Relaxed structures from a DFT study of C on N's site in InAl7N8 (Cm)

They can include metastable forms and reference structures, such as a clean host or a free molecule. Learned potentials proposed many of the starting structures, and made any amorphous part.

A periodic cell (Al28CIn4N31, charge +4, atomic moments summing to 0.6 μB), relaxed in r2SCAN:
64
Lattice="-5.0701 6.3149 5.4776 5.0701 6.3149 -5.4776 -5.1002 6.3149 -5.4806" pbc="T T T"
Al 0.096 10.774 -8.375
N -0.732 9.464 -7.416
Al -2.644 12.63 -7.315
C -0.421 12.63 -7.25
Al -2.618 9.513 -7.24
Al -2.618 15.746 -7.24
In -5.052 6.315 -5.466
N -2.952 6.315 -5.467
Al -5.082 9.467 -5.485
In 0.028 9.506 -5.462
N 2.128 9.481 -5.454
In -5.076 12.629 -5.471
Al -5.082 15.792 -5.485
Al -0.003 6.315 -5.429
N 1.932 6.315 -5.442
N -3.173 9.459 -5.445
N -2.831 12.63 -5.413
N -3.173 15.801 -5.445
Al -0.785 12.63 -5.122
Al -2.472 7.902 -4.594
N -0.615 7.79 -4.474
Al 2.528 7.843 -4.525
N -5.771 8.025 -4.505
N -5.771 17.234 -4.506
N -5.644 10.938 -4.422
Al -2.636 10.932 -4.412
N -5.644 14.321 -4.422
Al -2.636 14.327 -4.412
N -0.769 11.043 -4.335
Al -4.974 8.17 -2.897
N -3.127 4.652 -2.797
N -3.127 7.978 -2.797
Al -0.025 4.742 -2.726
N 1.909 4.762 -2.696
Al -0.025 7.887 -2.726
N 1.909 7.868 -2.696
Al -0.006 11.048 -2.661
N -3.186 11.026 -2.626
Al -5.057 11.078 -2.631
Al -5.057 14.182 -2.631
N -3.186 14.234 -2.627
Al -2.62 6.315 -2.138
N -0.759 6.315 -1.924
N -5.802 9.48 -1.939
N -0.678 12.63 -1.938
Al -2.443 3.151 -1.8
N -0.548 3.18 -1.791
N -0.548 9.449 -1.791
Al -2.442 9.479 -1.8
Al -7.564 12.63 -1.807
N -5.667 12.63 -1.782
Al -2.563 12.63 -1.786
N -4.462 6.315 -1.019
In -5.042 9.438 0.015
N -2.942 9.464 0.023
Al -7.542 11.042 0.883
Al -2.541 11.101 0.952
N -5.686 11.155 1.004
N -5.838 7.901 1.142
Al -2.328 4.36 1.223
Al -2.327 8.269 1.223
N -3.154 4.738 2.8
Al -5.076 7.896 2.817
N -3.154 7.892 2.8

A periodic cell (Al28CIn4N31, charge -1), relaxed in r2SCAN:
64
Lattice="-5.0701 6.3149 5.4776 5.0701 6.3149 -5.4776 -5.1002 6.3149 -5.4806" pbc="T T T"
Al -0.037 11.044 -8.212
N -0.734 9.47 -7.463
Al -2.618 9.482 -7.318
Al -2.505 12.644 -7.312
N -0.587 12.615 -7.257
Al -2.62 15.776 -7.31
In -5.087 6.328 -5.484
N 1.872 6.302 -5.464
Al -5.104 9.476 -5.451
N -3.134 9.503 -5.473
In -0.032 9.466 -5.497
N 2.07 9.483 -5.483
In -5.073 12.635 -5.498
N -2.965 12.637 -5.473
N -3.165 15.781 -5.45
Al -0.066 6.316 -5.449
Al -0.028 12.622 -5.426
Al -5.116 15.785 -5.444
N -0.705 7.784 -4.469
Al -2.604 7.891 -4.527
Al 2.54 7.889 -4.53
C -5.729 7.987 -4.476
N -5.754 10.966 -4.478
Al -2.54 11.058 -4.524
N -0.666 11.156 -4.459
Al -2.539 14.209 -4.521
N -5.751 14.314 -4.474
N -5.753 17.233 -4.476
N -3.191 4.724 -2.718
Al -0.014 4.762 -2.731
N 1.903 4.767 -2.72
Al -5.09 7.904 -2.712
N -3.159 7.913 -2.68
Al -0.041 7.877 -2.73
N 1.862 7.876 -2.702
Al -5.109 11.022 -2.733
N -3.192 11.029 -2.717
Al -0.015 11.062 -2.722
Al -5.1 14.223 -2.734
N -3.184 14.227 -2.716
N -0.722 6.312 -1.963
N -0.726 12.61 -1.983
N -5.803 9.478 -1.933
Al -2.501 3.164 -1.822
N -0.581 3.179 -1.842
Al -2.606 6.314 -1.819
Al -2.498 9.474 -1.82
N -0.582 9.474 -1.812
Al -7.585 12.623 -1.836
N -5.667 12.631 -1.835
Al -2.609 12.626 -1.822
N -3.148 6.315 0.036
In -5.065 9.477 0.009
N -2.954 9.475 0.014
N -8.018 12.609 -0.015
Al -2.531 4.724 0.949
Al -7.62 11.051 0.95
Al -2.526 11.066 0.947
N -5.733 7.782 1.02
Al -2.529 7.895 0.957
N -5.745 11.164 1.015
N -3.17 4.746 2.76
Al -5.097 7.874 2.772
N -3.175 7.876 2.765

A periodic cell (Al28CIn4N31, charge +1, atomic moments summing to 1.3 μB), relaxed in r2SCAN:
64
Lattice="-5.0701 6.3149 5.4776 5.0701 6.3149 -5.4776 -5.1002 6.3149 -5.4806" pbc="T T T"
Al -0.024 11.03 -8.198
N -0.716 9.467 -7.449
Al -2.601 9.473 -7.33
Al -2.528 12.616 -7.286
N -0.602 12.604 -7.269
Al -2.639 15.785 -7.295
Al -5.032 9.556 -5.551
N -2.973 6.325 -5.474
Al -0.057 6.31 -5.458
N 1.898 6.296 -5.455
N 2.125 9.446 -5.457
N -3.119 9.492 -5.475
In -0.019 9.476 -5.492
N -2.981 12.63 -5.46
In -5.087 12.65 -5.492
Al -0.026 12.622 -5.424
Al -5.118 15.791 -5.446
N -3.173 15.793 -5.446
N -0.658 7.785 -4.466
Al 2.388 7.849 -4.472
Al -2.541 7.905 -4.531
C -5.781 8.069 -4.496
N -5.74 10.934 -4.486
Al -2.535 11.062 -4.52
N -0.656 11.157 -4.458
Al -2.547 14.21 -4.523
N -5.757 14.327 -4.467
N -5.754 17.281 -4.468
N -3.188 4.713 -2.71
Al -0.016 4.771 -2.749
N 1.901 4.756 -2.72
N -3.195 7.905 -2.721
Al -0.046 7.878 -2.706
N 1.86 7.865 -2.667
Al -5.096 11.028 -2.735
N -3.186 11.029 -2.717
Al -0.012 11.06 -2.722
Al -5.092 14.22 -2.73
N -3.181 14.224 -2.713
Al -5.098 7.879 -2.611
N -0.729 6.311 -1.961
N -5.815 9.469 -1.967
N -0.722 12.636 -1.969
N -0.572 3.176 -1.863
Al -2.491 3.149 -1.834
Al -2.607 6.298 -1.822
Al -2.506 9.48 -1.822
N -0.589 9.477 -1.81
Al -7.582 12.631 -1.841
N -5.666 12.624 -1.83
Al -2.617 12.629 -1.831
N -3.149 6.303 0.029
In -5.074 9.477 0.001
N -2.966 9.466 0.005
Al -2.524 4.729 0.961
N -5.738 7.783 1.002
Al -2.534 7.888 0.952
Al -7.623 11.048 0.958
Al -2.539 11.044 0.952
N -5.75 11.166 0.995
Al -5.082 7.884 2.736
N -3.169 4.75 2.767
N -3.169 7.875 2.761
In -5.036 6.298 5.43

A periodic cell (Al28CIn4N31, charge +3), relaxed in r2SCAN:
64
Lattice="-5.0701 6.3149 5.4776 5.0701 6.3149 -5.4776 -5.1002 6.3149 -5.4806" pbc="T T T"
Al -0.049 11.044 -8.227
Al -2.531 9.453 -7.599
Al 2.439 9.438 -7.446
N -0.698 9.456 -7.444
Al -2.538 12.587 -7.285
N -0.625 12.591 -7.271
Al -2.631 15.766 -7.289
N 2.216 9.413 -5.456
In -0.026 9.496 -5.485
N -3.005 12.594 -5.462
N -3.199 15.765 -5.458
N -3.057 6.335 -5.436
C -4.007 9.356 -5.43
Al -0.038 12.638 -5.424
In -5.229 6.585 -5.307
N -2.808 9.444 -5.343
Al 2.178 7.781 -4.493
Al -2.586 14.207 -4.545
N -5.788 14.315 -4.471
N -5.774 17.315 -4.485
N -0.527 7.755 -4.445
N -5.877 10.934 -4.427
N -0.588 11.166 -4.401
Al -2.419 11.26 -4.355
Al -2.369 7.631 -4.348
Al -0.076 4.738 -2.753
N -3.236 4.718 -2.727
N 1.864 4.731 -2.731
N 1.893 7.84 -2.671
N -3.173 7.873 -2.688
Al -5.139 11.01 -2.721
N -3.205 11.021 -2.698
Al -5.132 14.165 -2.74
N -3.24 14.166 -2.741
Al -5.059 7.847 -2.592
Al -0.021 7.863 -2.635
Al -0.017 11.075 -2.603
N -5.81 9.415 -2.004
N -0.738 3.147 -1.921
N -0.742 6.287 -1.944
N -0.734 12.648 -1.867
Al -2.618 6.252 -1.779
Al -2.507 9.464 -1.798
N -0.604 9.456 -1.796
Al -7.643 12.623 -1.789
N -5.719 12.6 -1.814
Al -2.621 12.625 -1.801
Al -0.85 3.155 -0.052
N -3.19 6.295 0.038
In -0.02 6.277 0.018
In -5.119 9.458 0.005
N -3.004 9.451 0.011
Al -0.044 9.49 0.044
Al -5.135 12.561 -0.007
N -3.214 12.566 0.007
Al -2.56 7.869 0.926
Al -7.696 11.023 0.928
Al -2.55 11.032 0.917
N -5.782 7.762 1.007
N -5.813 11.156 0.987
Al -2.646 4.796 1.051
Al -5.142 7.859 2.75
N -3.201 4.738 2.833
N -3.21 7.862 2.757

A periodic cell (Al28CIn4N31, atomic moments summing to 0.7 μB), relaxed in r2SCAN:
64
Lattice="-5.0701 6.3149 5.4776 5.0701 6.3149 -5.4776 -5.1002 6.3149 -5.4806" pbc="T T T"
Al -0.024 11.045 -8.197
N -0.723 9.471 -7.466
Al -2.603 9.479 -7.327
Al -2.509 12.638 -7.303
N -0.585 12.612 -7.254
Al -2.622 15.777 -7.305
N -2.964 6.319 -5.479
Al -0.059 6.316 -5.453
Al -5.053 9.475 -5.513
N -3.116 9.492 -5.474
In -0.028 9.473 -5.497
N 2.081 9.469 -5.477
In -5.079 12.623 -5.483
N -2.972 12.634 -5.468
Al -0.018 12.624 -5.422
Al -5.108 15.795 -5.447
N -3.164 15.791 -5.448
N -0.679 7.784 -4.464
Al -2.566 7.9 -4.512
Al 2.475 7.873 -4.517
N -5.746 10.903 -4.479
Al -2.534 11.061 -4.522
N -0.66 11.162 -4.456
Al -2.541 14.211 -4.524
N -5.747 14.322 -4.473
N -5.75 17.278 -4.469
C -5.762 8.012 -4.441
N -3.184 4.721 -2.711
Al -0.01 4.766 -2.74
N 1.906 4.764 -2.717
Al -5.062 7.889 -2.662
N -3.148 7.909 -2.677
Al -0.037 7.877 -2.716
N 1.863 7.873 -2.689
Al -5.098 11.012 -2.727
N -3.185 11.027 -2.718
Al -0.007 11.061 -2.723
Al -5.092 14.222 -2.731
N -3.18 14.227 -2.717
N -0.713 6.307 -1.953
N -0.725 12.627 -1.984
N -0.574 3.174 -1.853
N -5.803 9.467 -1.945
Al -2.497 3.157 -1.824
Al -2.592 6.305 -1.811
Al -2.492 9.479 -1.813
N -0.577 9.481 -1.807
Al -7.58 12.63 -1.838
N -5.665 12.625 -1.837
Al -2.614 12.628 -1.83
N -3.136 6.307 0.042
In -5.063 9.482 0.007
N -2.951 9.477 0.019
N -3.188 12.612 0.01
Al -2.533 4.713 0.955
N -5.733 7.784 1.007
Al -2.528 7.894 0.957
Al -7.622 11.055 0.958
Al -2.535 11.066 0.953
N -5.749 11.168 1.006
Al -5.088 7.881 2.747
N -3.164 4.75 2.767
N -3.171 7.877 2.764
In -5.046 6.328 5.437

A periodic cell (Al28CIn4N31, charge +2, atomic moments summing to 0.5 μB), relaxed in r2SCAN:
64
Lattice="-5.0701 6.3149 5.4776 5.0701 6.3149 -5.4776 -5.1002 6.3149 -5.4806" pbc="T T T"
Al -0.055 11.035 -8.226
Al -2.54 9.458 -7.5
N -0.688 9.45 -7.436
Al 2.431 9.435 -7.439
Al -2.54 12.585 -7.283
N -0.628 12.586 -7.265
Al -2.637 15.766 -7.286
C -4.006 9.408 -5.481
N 2.228 9.42 -5.459
In -0.015 9.471 -5.464
In -5.114 12.581 -5.454
N -2.999 12.591 -5.46
N -3.197 15.762 -5.451
N -3.071 6.336 -5.431
N -2.748 9.432 -5.353
Al -0.041 12.633 -5.423
In -5.241 6.604 -5.292
Al 2.296 7.775 -4.492
Al -2.586 14.195 -4.538
N -5.788 14.308 -4.471
N -5.774 17.3 -4.484
Al -2.406 7.715 -4.412
N -0.547 7.74 -4.436
N -5.914 10.961 -4.402
Al -2.425 11.183 -4.417
N -0.576 11.164 -4.396
Al -0.073 4.732 -2.753
N -3.241 4.719 -2.724
N 1.869 4.724 -2.724
N 1.896 7.839 -2.676
N -3.186 7.876 -2.706
Al -0.02 7.852 -2.652
Al -5.142 11.012 -2.72
N -3.203 11.015 -2.718
Al -5.14 14.163 -2.736
N -3.247 14.161 -2.738
Al -5.08 7.84 -2.621
Al -0.027 11.076 -2.599
N -5.815 9.413 -2.002
N -0.759 3.146 -1.948
N -0.739 6.281 -1.939
N -0.736 12.652 -1.859
Al -2.621 6.263 -1.794
N -0.608 9.447 -1.798
Al -2.516 9.457 -1.809
Al -7.65 12.624 -1.778
N -5.721 12.599 -1.801
Al -2.624 12.614 -1.809
Al -0.798 3.212 -0.076
N -3.194 6.306 0.033
N -3.006 9.448 0.005
In -5.121 9.455 0.003
Al -0.046 9.484 0.046
Al -5.131 12.569 0.012
N -3.21 12.565 0.011
Al -2.56 7.875 0.938
Al -7.698 11.036 0.933
Al -2.548 11.021 0.925
N -5.781 7.758 1.011
N -5.811 11.149 0.986
Al -2.665 4.799 1.053
N -3.213 4.739 2.844
Al -5.141 7.862 2.755
N -3.206 7.872 2.769

A periodic cell (Al56CIn8N63, charge -1), relaxed in r2SCAN:
128
Lattice="-10.1702 -6.3149 -0.003 10.1702 -6.3149 0.003 0.0301 -6.3149 10.9582" pbc="T T T"
In -0.003 -12.63 0.028
In -5.079 -9.476 0.001
N -2.973 -9.471 0.009
Al -0.024 -9.464 0.033
N 1.929 -9.466 0.024
N -8.056 -6.315 0.008
Al -5.111 -6.315 0.035
N -3.161 -6.315 0.026
In 0.005 -6.315 0.002
N 2.116 -6.315 0.009
Al 5.064 -6.315 0.044
N 7.014 -6.315 0.039
In -5.079 -3.154 0.001
N -2.973 -3.159 0.009
Al -0.024 -3.165 0.032
N 1.929 -3.164 0.024
Al -2.53 -11.046 0.973
Al 2.549 -11.048 0.959
N -0.657 -10.91 0.995
N -0.664 -8 1.014
Al -7.621 -7.897 0.956
Al -2.545 -7.894 0.961
Al 2.545 -7.891 0.96
Al 7.641 -7.898 0.975
N -5.742 -7.781 1.007
N 4.419 -7.779 1.018
N 4.419 -4.851 1.019
N -5.742 -4.848 1.008
Al -2.544 -4.736 0.961
Al 2.544 -4.738 0.96
N -0.663 -4.63 1.014
N -0.657 -1.719 0.995
N 1.933 -10.997 2.749
N -8.238 -7.948 2.746
N -3.204 -11.06 2.762
Al 5.056 -11.075 2.763
Al -0.006 -11.029 2.757
Al -5.114 -7.87 2.76
N -3.193 -7.873 2.767
Al -0.013 -7.902 2.758
N 1.902 -7.903 2.766
Al 5.073 -7.877 2.763
N 6.967 -7.885 2.765
N -3.193 -4.756 2.766
Al 5.072 -4.753 2.763
Al -0.013 -4.728 2.757
N 1.903 -4.726 2.766
Al -0.007 -1.601 2.757
N -0.715 -9.439 3.514
N -5.832 -6.315 3.522
N 4.365 -6.315 3.526
N -0.715 -3.191 3.514
Al -2.599 -9.478 3.649
Al -2.459 -12.63 3.662
C -0.527 -12.63 3.672
Al 2.405 -12.63 3.655
Al -7.579 -9.476 3.653
N -5.66 -9.474 3.671
Al 2.592 -9.468 3.656
N 4.51 -9.47 3.674
Al 7.571 -9.467 3.652
Al -2.504 -6.315 3.655
N -0.582 -6.315 3.667
Al 2.482 -6.315 3.656
In 0.004 -15.762 5.466
N -2.987 -12.63 5.506
Al -0.002 -12.629 5.524
N 1.976 -12.63 5.547
In 5.084 -12.63 5.468
N -8.047 -9.469 5.487
Al -5.093 -9.475 5.518
N -3.143 -9.476 5.509
In 0.004 -9.497 5.467
N 2.123 -9.475 5.49
Al 5.078 -9.469 5.521
N 7.028 -9.469 5.512
N -2.963 -6.315 5.489
Al -0.019 -6.314 5.518
N 1.935 -6.315 5.509
In 5.091 -6.315 5.483
Al -2.52 -14.198 6.438
Al 2.568 -14.208 6.443
Al -2.521 -11.061 6.438
Al 2.568 -11.051 6.443
Al -7.621 -11.046 6.434
Al 7.645 -11.05 6.437
Al -2.525 -7.894 6.434
Al 2.549 -7.899 6.437
N -0.648 -14.099 6.531
N -0.648 -11.16 6.531
N -5.744 -10.934 6.498
N 4.449 -10.934 6.502
N -5.721 -8.01 6.499
N 4.427 -8.01 6.501
N -0.645 -7.786 6.494
N -0.646 -4.843 6.494
N -3.172 -14.227 8.25
Al 0.008 -14.192 8.248
N -8.252 -11.068 8.245
Al 0.008 -11.067 8.248
Al 10.171 -11.069 8.242
Al -5.085 -11.033 8.236
Al 5.097 -11.032 8.24
Al -5.073 -7.912 8.237
N -3.158 -7.911 8.249
Al 0.001 -7.876 8.239
N 1.918 -7.877 8.247
Al 5.085 -7.911 8.239
N 1.926 -14.193 8.254
N 1.925 -11.067 8.254
N -3.172 -11.033 8.25
N 7.012 -11.034 8.252
N -0.694 -12.63 9.013
N -5.779 -9.47 9.005
N 4.391 -9.474 9.008
N -0.69 -6.315 9.013
Al -2.478 -15.784 9.139
N -0.559 -15.786 9.147
Al 2.503 -15.787 9.136
Al -7.572 -12.63 9.137
N -5.649 -12.629 9.143
Al -2.584 -12.63 9.133
Al 2.609 -12.63 9.137
N 4.531 -12.629 9.148
Al 7.594 -12.63 9.147
Al -2.478 -9.476 9.139
N -0.559 -9.473 9.146
Al 2.503 -9.472 9.136

A periodic cell (Al56CIn8N63, charge +1, atomic moments summing to 1.2 μB), relaxed in r2SCAN:
128
Lattice="-10.1702 -6.3149 -0.003 10.1702 -6.3149 0.003 0.0301 -6.3149 10.9582" pbc="T T T"
Al -0.023 -9.462 0.019
N 1.925 -9.478 0.031
N -8.059 -6.315 0.003
Al -5.107 -6.315 0.035
N -3.156 -6.316 0.025
In 0.005 -6.316 0.012
N 2.114 -6.315 0.017
Al 5.054 -6.315 0.034
N 7.008 -6.315 0.02
Al -0.023 -3.169 0.018
N 1.925 -3.152 0.031
Al 2.553 -11.059 0.945
Al -2.553 -11.046 0.928
Al -7.618 -7.886 0.942
Al 7.616 -7.9 0.93
N -0.673 -10.933 0.981
N -0.661 -8.014 1.022
Al -2.543 -7.894 0.955
Al 2.543 -7.896 0.956
N -5.748 -7.778 1.018
N 4.419 -7.783 1.009
N -5.748 -4.852 1.018
N 4.419 -4.847 1.01
Al -2.543 -4.737 0.954
Al 2.543 -4.734 0.956
N -0.661 -4.617 1.021
N -0.675 -1.699 0.978
N -3.198 -11.052 2.738
Al 0.011 -10.929 2.675
Al 5.05 -7.887 2.747
N 6.97 -7.896 2.741
Al 5.051 -4.743 2.747
Al 0.006 -1.7 2.672
N 1.897 -11.039 2.768
N -8.277 -7.906 2.764
Al -5.097 -7.87 2.758
N -3.182 -7.874 2.764
Al -0.005 -7.895 2.76
N 1.909 -7.915 2.771
Al -5.097 -4.76 2.758
N -3.182 -4.757 2.763
Al -0.006 -4.735 2.759
N 1.908 -4.715 2.771
N -0.721 -9.467 3.526
N -5.805 -6.316 3.529
N 4.386 -6.315 3.524
N -0.722 -3.164 3.525
Al -2.631 -12.632 3.597
Al 2.483 -12.63 3.684
Al -7.575 -9.477 3.667
N -5.66 -9.469 3.664
Al -2.615 -9.466 3.651
Al 2.595 -9.467 3.671
N 4.51 -9.476 3.667
Al 7.555 -9.481 3.654
Al -2.494 -6.315 3.655
N -0.571 -6.315 3.666
Al 2.49 -6.314 3.66
C -0.552 -12.631 3.767
In 0.025 -15.778 5.483
N -2.933 -12.629 5.455
N -8.036 -9.468 5.49
Al -5.085 -9.472 5.516
N -3.134 -9.477 5.501
In 0.025 -9.481 5.484
N 2.134 -9.475 5.493
Al 5.086 -9.471 5.519
N 7.036 -9.467 5.504
In -5.066 -6.315 5.482
N -2.953 -6.315 5.482
Al -0.006 -6.314 5.517
N 1.949 -6.314 5.508
In 5.092 -6.315 5.482
N 1.994 -12.629 5.553
Al 0.073 -12.625 5.658
Al -2.51 -14.212 6.434
Al 7.65 -11.054 6.435
Al -7.607 -11.049 6.438
Al -2.51 -11.047 6.434
Al -2.52 -7.89 6.432
Al 2.563 -7.894 6.442
Al 2.589 -14.221 6.46
N -0.636 -14.106 6.532
N -0.636 -11.149 6.536
Al 2.589 -11.037 6.461
N -5.723 -10.938 6.491
N 4.459 -10.929 6.5
N -5.712 -8.014 6.498
N 4.447 -8.005 6.494
N -0.641 -7.783 6.487
N -0.641 -4.845 6.487
N -3.159 -14.222 8.233
N -8.248 -11.07 8.242
Al -5.074 -11.035 8.236
N -3.159 -11.038 8.234
Al 5.1 -11.032 8.242
N 7.012 -11.031 8.242
Al -5.07 -7.913 8.239
N -3.158 -7.914 8.239
Al 0.006 -7.877 8.231
N 1.922 -7.874 8.246
Al 5.096 -7.909 8.239
Al 0.006 -4.753 8.23
Al 0.018 -14.198 8.267
N 1.93 -14.193 8.259
Al 0.018 -11.061 8.268
N 1.93 -11.066 8.259
N -0.689 -12.63 9.017
N -5.775 -9.476 9
N 4.395 -9.468 9.003
N -0.694 -6.314 8.992
Al -2.478 -15.785 9.126
N -0.556 -15.79 9.146
Al 2.509 -15.793 9.135
Al -7.56 -12.629 9.128
N -5.641 -12.629 9.144
Al -2.581 -12.63 9.131
Al 2.613 -12.63 9.145
N 4.531 -12.629 9.145
Al 7.588 -12.63 9.124
Al -2.477 -9.474 9.125
N -0.556 -9.469 9.146
Al 2.509 -9.467 9.136
In 0.034 -6.316 10.939
In -5.052 -15.782 10.954
N -2.942 -15.78 10.956
In -5.053 -9.478 10.954
N -2.943 -9.481 10.955

A periodic cell (Al56CIn8N63, charge +3), relaxed in r2SCAN:
128
Lattice="-10.1702 -6.3149 -0.003 10.1702 -6.3149 0.003 0.0301 -6.3149 10.9582" pbc="T T T"
N -2.963 -9.477 0.024
Al -0.03 -9.454 0.009
N 1.924 -9.453 0.016
Al -5.08 -6.315 0.016
N -3.141 -6.315 0.035
In 0.004 -6.315 0.017
Al 5.074 -6.314 0.046
N 7.021 -6.315 0.029
N -2.963 -3.153 0.023
Al -0.03 -3.176 0.009
N 1.923 -3.176 0.016
Al -2.533 -11.058 0.946
Al 2.597 -11.028 0.868
Al -7.574 -7.917 0.866
Al 7.637 -7.887 0.949
N -0.663 -10.935 0.95
N -0.652 -8.012 1.025
Al -2.535 -7.892 0.962
Al 2.562 -7.882 0.951
N -5.717 -7.779 0.99
N 4.441 -7.781 1.02
N -5.716 -4.851 0.99
N 4.44 -4.848 1.021
Al -2.535 -4.737 0.961
Al 2.561 -4.747 0.951
N -0.652 -4.618 1.024
N -0.663 -1.694 0.95
Al 0.097 -10.875 2.587
N -8.21 -7.984 2.649
Al 0.097 -1.755 2.587
N 1.961 -10.961 2.651
Al -5.097 -7.876 2.74
Al -5.097 -4.754 2.74
N -3.137 -11.082 2.782
N -3.182 -7.874 2.772
Al 0.006 -7.888 2.758
N 1.923 -7.9 2.759
Al 5.099 -7.871 2.753
N 7.034 -7.862 2.785
N -3.182 -4.756 2.771
Al 5.099 -4.758 2.752
Al 0.006 -4.742 2.758
N 1.923 -4.729 2.76
Al 2.419 -12.629 3.374
N -0.686 -9.487 3.514
N -5.881 -6.315 3.523
N 4.419 -6.315 3.543
N -0.686 -3.143 3.514
Al -7.538 -9.497 3.617
Al -2.585 -9.464 3.648
Al 2.632 -9.447 3.619
Al 2.515 -6.315 3.641
Al -2.548 -12.63 3.682
C -0.302 -12.628 3.745
N -5.635 -9.475 3.652
N 4.535 -9.469 3.655
Al 7.585 -9.481 3.651
Al -2.494 -6.315 3.654
N -0.575 -6.315 3.667
N 0.787 -12.63 4.557
In -5.083 -6.315 5.449
In 0.014 -15.768 5.476
In -5.038 -12.63 5.497
N -8.038 -9.488 5.456
Al -5.059 -9.475 5.478
In 0.014 -9.491 5.476
N 2.132 -9.456 5.459
Al 5.111 -9.47 5.48
N 7.026 -9.495 5.501
N -3.144 -9.449 5.498
N -2.98 -6.315 5.484
Al -0.007 -6.315 5.503
N 1.952 -6.315 5.484
N -2.852 -12.63 5.559
Al -0.687 -12.63 5.734
Al -7.603 -11.1 6.415
Al 7.657 -11.07 6.44
Al -2.513 -7.874 6.437
Al 2.567 -7.844 6.418
Al -2.612 -14.308 6.52
Al -2.612 -10.951 6.52
N -5.716 -10.923 6.48
N 4.482 -10.934 6.501
N -5.687 -8.009 6.499
N 4.454 -8.021 6.484
N -0.635 -7.784 6.47
N -0.635 -4.845 6.47
N -0.748 -14.201 6.595
N -0.748 -11.058 6.596
Al 2.715 -14.592 6.669
Al 2.714 -10.667 6.668
N -8.243 -11.06 8.217
Al -5.099 -11.024 8.25
N -3.141 -7.911 8.248
Al 0.002 -7.877 8.217
N 1.928 -7.885 8.22
Al 0.002 -4.753 8.217
N -3.202 -14.242 8.296
Al -0.019 -14.207 8.28
N 1.907 -14.191 8.252
Al 5.139 -14.213 8.266
Al -0.019 -11.053 8.281
N 1.907 -11.069 8.251
N -3.202 -11.018 8.296
Al 5.139 -11.046 8.266
N 7.029 -11.034 8.251
Al 5.071 -7.921 8.253
N -0.697 -12.63 9.013
N -5.799 -9.45 8.99
N 4.371 -9.495 8.993
N -0.679 -6.315 8.979
N -0.553 -15.799 9.148
Al -7.559 -12.63 9.107
N -5.651 -12.63 9.128
Al 2.631 -12.63 9.145
N 4.54 -12.629 9.146
Al 7.612 -12.63 9.14
N -0.553 -9.461 9.148
Al -2.472 -15.798 9.16
Al 2.495 -15.814 9.174
Al -2.596 -12.63 9.152
Al -2.472 -9.462 9.159
Al 2.495 -9.446 9.174
N -8.006 -12.63 10.934
In -5.031 -9.465 10.945
In 5.139 -9.48 10.949
In 0.057 -6.315 10.92
N 2.15 -12.63 10.955
